Relaxed surfaces of PtSbBi (P213)

Miller indices refer to the conventional cell with roughly a = 6.6 Å. A slab's termination, or an adsorbate's site, needn't be the most stable one. Unless it was free, the lattice is the bulk crystal's, which may come from another functional.

A (100) slab (8 Bi, 8 Pt and 8 Sb atoms), relaxed in RPBE:
24
Lattice="6.7425 0 0 0 6.7425 0 0 0 26.3072" pbc="T T F"
Bi 1.061 5.508 7.317
Sb 2.404 2.148 7.387
Pt 3.417 6.617 8.322
Pt 0.168 3.113 8.517
Sb 5.939 0.635 8.826
Bi 4.259 4.033 8.871
Bi 2.448 1.156 10.642
Sb 0.924 4.531 10.646
Pt 6.648 0.145 11.417
Pt 3.341 3.673 11.555
Bi 5.918 2.751 12.287
Sb 4.209 6.134 12.304
Sb 2.534 2.763 14.003
Bi 0.825 6.123 14.021
Pt 3.401 0.302 14.753
Pt 0.094 3.516 14.89
Sb 5.818 1.16 15.662
Bi 4.295 4.527 15.665
Bi 2.483 0.662 17.436
Sb 0.804 4.006 17.481
Pt 6.574 6.484 17.79
Pt 3.325 3.246 17.985
Sb 4.339 5.519 18.92
Bi 5.681 2.136 18.99

A (100) slab with H added as an adsorbate (8 Bi, 1 H, 8 Pt and 8 Sb atoms), relaxed in RPBE with the first 16 atoms held:
25
Lattice="6.7425 0 0 0 6.7425 0 0 0 26.3072" pbc="T T F"
Sb 2.404 2.148 6.137
Bi 1.061 5.508 6.067
Pt 3.417 6.617 7.072
Pt 0.168 3.113 7.267
Sb 5.939 0.635 7.576
Bi 4.259 4.033 7.621
Bi 2.448 1.156 9.392
Sb 0.924 4.531 9.396
Pt 6.648 0.145 10.167
Pt 3.341 3.673 10.305
Bi 5.918 2.751 11.037
Sb 4.209 6.134 11.054
Sb 2.534 2.763 12.753
Bi 0.825 6.123 12.771
Pt 3.401 0.302 13.503
Pt 0.094 3.516 13.64
Sb 5.82 1.163 14.389
Bi 4.263 4.48 14.466
Bi 2.491 0.781 16.157
Sb 0.773 4.146 16.238
Pt 6.553 6.634 16.576
Pt 3.286 3.399 16.929
Bi 5.706 2.292 17.795
Sb 4.32 5.736 17.777
H 2.698 2.878 18.323

A (100) slab with H added as an adsorbate (8 Bi, 1 H, 8 Pt and 8 Sb atoms), relaxed in RPBE with the first 16 atoms held:
25
Lattice="6.7425 0 0 0 6.7425 0 0 0 26.3072" pbc="T T F"
Sb 2.404 2.148 6.137
Bi 1.061 5.508 6.067
Pt 3.417 6.617 7.072
Pt 0.168 3.113 7.267
Sb 5.939 0.635 7.576
Bi 4.259 4.033 7.621
Bi 2.448 1.156 9.392
Sb 0.924 4.531 9.396
Pt 6.648 0.145 10.167
Pt 3.341 3.673 10.305
Bi 5.918 2.751 11.037
Sb 4.209 6.134 11.054
Sb 2.534 2.763 12.753
Bi 0.825 6.123 12.771
Pt 3.401 0.302 13.503
Pt 0.094 3.516 13.64
Sb 5.829 1.158 14.409
Bi 4.277 4.489 14.36
Bi 2.433 0.911 16.141
Sb 0.785 4.214 16.238
Pt 6.586 6.704 16.683
Pt 3.301 3.438 16.834
Sb 4.255 5.78 17.61
Bi 5.7 2.374 17.793
H 4.073 6.022 19.324
